Relaxed surfaces of UTiNi2H6 (Amm2)

Miller indices refer to the conventional cell with roughly a = 4.3 Å, b = 3.5 Å, c = 10.5 Å. A slab's termination, or an adsorbate's site, needn't be the most stable one. Unless it was free, the lattice is the bulk crystal's, which may come from another functional.

A (102) slab (36 H, 12 Ni, 6 Ti and 6 U atoms), relaxed in RPBE with the first 20 atoms held:
60
Lattice="3.5793 0 0 0 13.7384 0 0 0 24.9834" pbc="T T F"
H 0 6.358 11.081
Ni 1.79 6.439 11.147
H 1.79 13.227 11.081
Ni 0 13.308 11.147
H 1.79 4.802 11.396
H 0 11.671 11.396
H 0 2.556 12.067
H 1.79 9.426 12.067
Ti 0 4.487 12.369
Ti 1.79 11.356 12.369
U 1.79 1.33 12.597
U 0 8.199 12.597
H 1.79 3.593 12.864
H 0 10.462 12.864
H 0 6.058 13.662
Ni 1.79 6.161 13.747
H 1.79 12.927 13.662
Ni 0 13.03 13.747
H 0 1.044 13.903
H 1.79 7.914 13.903
H 1.79 2.073 7.706
H 0 8.942 7.706
H 0 0.342 7.868
H 1.79 7.212 7.868
Ni 0 1.988 8.005
Ni 1.79 8.857 8.005
H 0 5.469 8.407
H 1.79 12.338 8.407
Ti 1.79 0.458 9.088
U 1.79 4.092 9.092
Ti 0 7.327 9.088
U 0 10.961 9.092
H 1.79 6.308 9.531
H 0 13.177 9.531
H 1.79 2.041 10.343
H 0 8.911 10.343
Ni 0 2.066 10.458
H 0 3.846 10.453
Ni 1.79 8.935 10.458
H 1.79 10.715 10.453
H 0 3.768 14.472
Ni 1.79 3.765 14.465
Ni 0 10.634 14.465
H 1.79 10.637 14.472
H 1.79 2.057 14.691
H 0 8.927 14.691
Ti 0 1.962 15.622
Ti 1.79 8.831 15.622
U 0 5.608 15.984
U 1.79 12.477 15.984
H 0 0.212 16.432
H 1.79 7.081 16.432
H 1.79 1.825 16.757
H 0 8.694 16.757
Ni 1.79 3.464 16.96
Ni 0 10.334 16.96
H 0 3.423 17.086
H 1.79 10.292 17.086
H 1.79 5.022 17.43
H 0 11.892 17.43

A (102) slab (36 H, 12 Ni, 6 Ti and 6 U atoms), relaxed in RPBE with the first 38 atoms held:
60
Lattice="3.5793 0 0 0 13.7384 0 0 0 24.9834" pbc="T T F"
H 1.79 2.073 6.456
H 0 8.942 6.456
H 0 0.342 6.618
H 1.79 7.212 6.618
Ni 0 1.988 6.755
Ni 1.79 8.857 6.755
H 0 5.469 7.157
H 1.79 12.338 7.157
Ti 1.79 0.458 7.838
U 1.79 4.092 7.842
Ti 0 7.327 7.838
U 0 10.961 7.842
H 1.79 6.308 8.281
H 0 13.177 8.281
H 1.79 2.041 9.093
H 0 8.911 9.093
Ni 0 2.066 9.208
H 0 3.846 9.203
Ni 1.79 8.935 9.208
H 1.79 10.715 9.203
H 0 6.358 9.831
H 1.79 13.227 9.831
Ni 1.79 6.439 9.897
Ni 0 13.308 9.897
H 1.79 4.802 10.146
H 0 11.671 10.146
H 0 2.556 10.817
H 1.79 9.426 10.817
Ti 0 4.487 11.119
Ti 1.79 11.356 11.119
U 1.79 1.33 11.347
U 0 8.199 11.347
H 1.79 3.593 11.614
H 0 10.462 11.614
H 0 6.058 12.412
H 1.79 12.927 12.412
Ni 1.79 6.161 12.497
Ni 0 13.03 12.497
H 0 0.957 12.729
H 1.79 7.826 12.729
H 0 3.764 13.227
Ni 1.79 3.766 13.221
Ni 0 10.635 13.221
H 1.79 10.633 13.227
H 1.79 2.065 13.452
H 0 8.935 13.452
Ti 0 1.983 14.402
Ti 1.79 8.852 14.402
U 0 5.612 14.741
U 1.79 12.481 14.741
H 0 0.227 15.199
H 1.79 7.096 15.199
H 1.79 1.839 15.522
H 0 8.708 15.522
Ni 1.79 3.479 15.722
Ni 0 10.348 15.722
H 0 3.433 15.854
H 1.79 10.302 15.854
H 1.79 5.037 16.189
H 0 11.906 16.189

A (102) slab with H added as an adsorbate (73 H, 24 Ni, 12 Ti and 12 U atoms, net moment 0.1 μB), relaxed in RPBE with the first 80 atoms held:
121
Lattice="7.1586 0 0 0 13.7384 0 0 0 24.9834" pbc="T T F"
H 1.79 5.022 6.304
H 5.369 5.022 6.304
H 0 11.892 6.304
H 3.579 11.892 6.304
H 0 3.423 6.647
H 3.579 3.423 6.647
H 1.79 10.292 6.647
H 5.369 10.292 6.647
Ni 1.79 3.464 6.773
Ni 5.369 3.464 6.773
Ni 0 10.334 6.773
Ni 3.579 10.334 6.773
H 1.79 1.825 6.976
H 5.369 1.825 6.976
H 0 8.694 6.976
H 3.579 8.694 6.976
H 0 0.212 7.302
H 3.579 0.212 7.302
H 1.79 7.081 7.302
H 5.369 7.081 7.302
U 0 5.608 7.749
U 3.579 5.608 7.749
U 1.79 12.477 7.749
U 5.369 12.477 7.749
Ti 0 1.962 8.112
Ti 3.579 1.962 8.112
Ti 1.79 8.831 8.112
Ti 5.369 8.831 8.112
H 1.79 2.057 9.042
H 5.369 2.057 9.042
H 0 8.927 9.042
H 3.579 8.927 9.042
H 0 3.768 9.261
Ni 1.79 3.765 9.268
H 3.579 3.768 9.261
Ni 5.369 3.765 9.268
Ni 0 10.634 9.268
H 1.79 10.637 9.261
Ni 3.579 10.634 9.268
H 5.369 10.637 9.261
H 0 1.044 9.831
H 3.579 1.044 9.831
H 1.79 7.914 9.831
H 5.369 7.914 9.831
Ni 1.79 6.161 9.986
Ni 5.369 6.161 9.986
Ni 0 13.03 9.986
Ni 3.579 13.03 9.986
H 0 6.058 10.071
H 3.579 6.058 10.071
H 1.79 12.927 10.071
H 5.369 12.927 10.071
H 1.79 3.593 10.869
H 5.369 3.593 10.869
H 0 10.462 10.869
H 3.579 10.462 10.869
U 1.79 1.33 11.136
U 5.369 1.33 11.136
U 0 8.199 11.136
U 3.579 8.199 11.136
Ti 0 4.487 11.365
Ti 3.579 4.487 11.365
Ti 1.79 11.356 11.365
Ti 5.369 11.356 11.365
H 0 2.556 11.667
H 3.579 2.556 11.667
H 1.79 9.426 11.667
H 5.369 9.426 11.667
H 1.79 4.802 12.337
H 5.369 4.802 12.337
H 0 11.671 12.337
H 3.579 11.671 12.337
Ni 1.79 6.439 12.586
Ni 5.369 6.439 12.586
Ni 0 13.308 12.586
Ni 3.579 13.308 12.586
H 0 6.358 12.653
H 3.579 6.358 12.653
H 1.79 13.227 12.653
H 5.369 13.227 12.653
Ni 3.588 2.069 13.274
Ni 7.15 2.069 13.274
H 3.587 3.847 13.282
H 7.151 3.847 13.282
Ni 1.79 8.927 13.287
Ni 5.369 8.945 13.276
H 1.79 10.705 13.288
H 5.369 10.722 13.291
H 5.369 2.048 13.395
H 1.79 2.052 13.381
H 0.012 8.92 13.402
H 3.567 8.92 13.402
H 1.79 6.333 14.231
H 5.369 6.306 14.201
H 3.617 13.164 14.199
H 7.121 13.164 14.199
Ti 5.369 0.447 14.649
Ti 1.79 0.484 14.624
U 1.79 4.101 14.637
Ti 3.596 7.295 14.612
Ti 7.142 7.295 14.612
U 5.369 4.107 14.652
U 0.015 10.962 14.68
U 3.564 10.962 14.68
H 1.79 12.379 15.225
H 5.369 12.319 15.328
H 0.013 5.465 15.351
H 3.566 5.465 15.351
Ni 0 1.977 15.726
Ni 3.579 1.977 15.726
Ni 5.369 8.816 15.725
H 5.369 7.169 15.846
H 1.789 7.351 15.794
Ni 1.79 8.941 15.818
H 3.609 0.333 15.867
H 7.129 0.333 15.866
H 1.79 2.073 16.021
H 5.369 2.074 16.021
H 3.65 8.876 15.982
H 7.088 8.876 15.982
H 1.79 10.504 16.191

A (102) slab with N added as an adsorbate (72 H, 1 N, 24 Ni, 12 Ti and 12 U atoms, net moment 0.7 μB), relaxed in RPBE with the first 80 atoms held:
121
Lattice="7.1586 0 0 0 13.7384 0 0 0 24.9834" pbc="T T F"
H 1.79 5.022 6.304
H 5.369 5.022 6.304
H 0 11.892 6.304
H 3.579 11.892 6.304
H 0 3.423 6.647
H 3.579 3.423 6.647
H 1.79 10.292 6.647
H 5.369 10.292 6.647
Ni 1.79 3.464 6.773
Ni 5.369 3.464 6.773
Ni 0 10.334 6.773
Ni 3.579 10.334 6.773
H 1.79 1.825 6.976
H 5.369 1.825 6.976
H 0 8.694 6.976
H 3.579 8.694 6.976
H 0 0.212 7.302
H 3.579 0.212 7.302
H 1.79 7.081 7.302
H 5.369 7.081 7.302
U 0 5.608 7.749
U 3.579 5.608 7.749
U 1.79 12.477 7.749
U 5.369 12.477 7.749
Ti 0 1.962 8.112
Ti 3.579 1.962 8.112
Ti 1.79 8.831 8.112
Ti 5.369 8.831 8.112
H 1.79 2.057 9.042
H 5.369 2.057 9.042
H 0 8.927 9.042
H 3.579 8.927 9.042
H 0 3.768 9.261
Ni 1.79 3.765 9.268
H 3.579 3.768 9.261
Ni 5.369 3.765 9.268
Ni 0 10.634 9.268
H 1.79 10.637 9.261
Ni 3.579 10.634 9.268
H 5.369 10.637 9.261
H 0 1.044 9.831
H 3.579 1.044 9.831
H 1.79 7.914 9.831
H 5.369 7.914 9.831
Ni 1.79 6.161 9.986
Ni 5.369 6.161 9.986
Ni 0 13.03 9.986
Ni 3.579 13.03 9.986
H 0 6.058 10.071
H 3.579 6.058 10.071
H 1.79 12.927 10.071
H 5.369 12.927 10.071
H 1.79 3.593 10.869
H 5.369 3.593 10.869
H 0 10.462 10.869
H 3.579 10.462 10.869
U 1.79 1.33 11.136
U 5.369 1.33 11.136
U 0 8.199 11.136
U 3.579 8.199 11.136
Ti 0 4.487 11.365
Ti 3.579 4.487 11.365
Ti 1.79 11.356 11.365
Ti 5.369 11.356 11.365
H 0 2.556 11.667
H 3.579 2.556 11.667
H 1.79 9.426 11.667
H 5.369 9.426 11.667
H 1.79 4.802 12.337
H 5.369 4.802 12.337
H 0 11.671 12.337
H 3.579 11.671 12.337
Ni 1.79 6.439 12.586
Ni 5.369 6.439 12.586
Ni 0 13.308 12.586
Ni 3.579 13.308 12.586
H 0 6.358 12.653
H 3.579 6.358 12.653
H 1.79 13.227 12.653
H 5.369 13.227 12.653
Ni 0 2.032 13.289
Ni 3.579 2.088 13.296
H 0 3.806 13.333
H 3.579 3.814 13.339
Ni 1.81 8.938 13.273
Ni 5.349 8.938 13.273
H 0 8.957 13.344
H 1.801 10.72 13.283
H 5.357 10.72 13.283
H 1.767 2.07 13.437
H 5.391 2.07 13.437
H 3.579 8.906 13.401
H 1.874 6.295 14.191
H 5.285 6.295 14.191
H 0 13.149 14.214
H 3.579 13.128 14.19
Ti 1.818 0.386 14.607
Ti 5.34 0.386 14.607
Ti 0 7.409 14.566
U 0 10.947 14.635
Ti 3.579 7.298 14.684
U 3.579 10.954 14.661
U 1.741 4.111 14.813
U 5.417 4.111 14.813
H 0 5.605 14.949
H 1.783 12.295 15.321
H 5.376 12.295 15.321
H 3.579 5.486 15.434
Ni 1.788 8.831 15.729
Ni 5.371 8.831 15.729
Ni 0 1.79 15.849
Ni 3.579 1.805 15.759
H 0 0.242 15.933
H 3.579 0.172 15.877
N 0 3.644 15.914
H 1.858 7.187 15.878
H 5.3 7.187 15.878
H 1.902 1.858 15.983
H 5.256 1.858 15.983
H 0 8.94 16.02
H 3.579 8.927 16.041

A (102) slab (72 H, 24 Ni, 12 Ti and 12 U atoms), relaxed in RPBE with the first 80 atoms held:
120
Lattice="7.1586 0 0 0 13.7384 0 0 0 24.9834" pbc="T T F"
H 1.79 5.022 6.304
H 5.369 5.022 6.304
H 0 11.892 6.304
H 3.579 11.892 6.304
H 0 3.423 6.647
H 3.579 3.423 6.647
H 1.79 10.292 6.647
H 5.369 10.292 6.647
Ni 1.79 3.464 6.773
Ni 5.369 3.464 6.773
Ni 0 10.334 6.773
Ni 3.579 10.334 6.773
H 1.79 1.825 6.976
H 5.369 1.825 6.976
H 0 8.694 6.976
H 3.579 8.694 6.976
H 0 0.212 7.302
H 3.579 0.212 7.302
H 1.79 7.081 7.302
H 5.369 7.081 7.302
U 0 5.608 7.749
U 3.579 5.608 7.749
U 1.79 12.477 7.749
U 5.369 12.477 7.749
Ti 0 1.962 8.112
Ti 3.579 1.962 8.112
Ti 1.79 8.831 8.112
Ti 5.369 8.831 8.112
H 1.79 2.057 9.042
H 5.369 2.057 9.042
H 0 8.927 9.042
H 3.579 8.927 9.042
H 0 3.768 9.261
Ni 1.79 3.765 9.268
H 3.579 3.768 9.261
Ni 5.369 3.765 9.268
Ni 0 10.634 9.268
H 1.79 10.637 9.261
Ni 3.579 10.634 9.268
H 5.369 10.637 9.261
H 0 1.044 9.831
H 3.579 1.044 9.831
H 1.79 7.914 9.831
H 5.369 7.914 9.831
Ni 1.79 6.161 9.986
Ni 5.369 6.161 9.986
Ni 0 13.03 9.986
Ni 3.579 13.03 9.986
H 0 6.058 10.071
H 3.579 6.058 10.071
H 1.79 12.927 10.071
H 5.369 12.927 10.071
H 1.79 3.593 10.869
H 5.369 3.593 10.869
H 0 10.462 10.869
H 3.579 10.462 10.869
U 1.79 1.33 11.136
U 5.369 1.33 11.136
U 0 8.199 11.136
U 3.579 8.199 11.136
Ti 0 4.487 11.365
Ti 3.579 4.487 11.365
Ti 1.79 11.356 11.365
Ti 5.369 11.356 11.365
H 0 2.556 11.667
H 3.579 2.556 11.667
H 1.79 9.426 11.667
H 5.369 9.426 11.667
H 1.79 4.802 12.337
H 5.369 4.802 12.337
H 0 11.671 12.337
H 3.579 11.671 12.337
Ni 1.79 6.439 12.586
Ni 5.369 6.439 12.586
Ni 0 13.308 12.586
Ni 3.579 13.308 12.586
H 0 6.358 12.653
H 3.579 6.358 12.653
H 1.79 13.227 12.653
H 5.369 13.227 12.653
Ni 0 2.067 13.28
Ni 3.579 2.065 13.279
H 0 3.843 13.291
H 3.579 3.843 13.282
Ni 1.79 8.935 13.276
Ni 5.369 8.935 13.276
H 1.791 10.714 13.284
H 5.368 10.714 13.284
H 1.789 2.037 13.393
H 5.37 2.037 13.393
H 0 8.913 13.385
H 3.579 8.905 13.397
H 1.792 6.299 14.202
H 5.367 6.299 14.202
H 0 13.171 14.205
H 3.579 13.169 14.204
Ti 1.79 0.449 14.648
Ti 5.369 0.449 14.648
U 1.793 4.091 14.645
U 5.366 4.091 14.645
Ti 0 7.322 14.635
U 0 10.962 14.644
U 3.579 10.961 14.644
Ti 3.579 7.316 14.654
H 0 5.468 15.324
H 3.579 5.46 15.335
H 1.791 12.331 15.331
H 5.367 12.331 15.331
Ni 0 1.961 15.735
Ni 3.579 1.965 15.732
Ni 1.789 8.836 15.728
Ni 5.369 8.836 15.728
H 0 0.32 15.891
H 3.579 0.323 15.887
H 1.817 7.194 15.875
H 5.342 7.194 15.875
H 1.792 2.059 16.02
H 5.367 2.059 16.02
H 0 8.93 16.021
H 3.579 8.933 16.02
